Relaxed crystal structures

NpIr2Si2 (I4/mmm), relaxed in r2SCAN:
{"group": "I4/mmm", "cell": {"a": 4.153, "c": 10.102}, "sites": [["Np", "2a", 0, 0, 0], ["Si", "4d", 0, 0.5, 0.25], ["Ir", "4e", 0, 0, 0.3694]]}
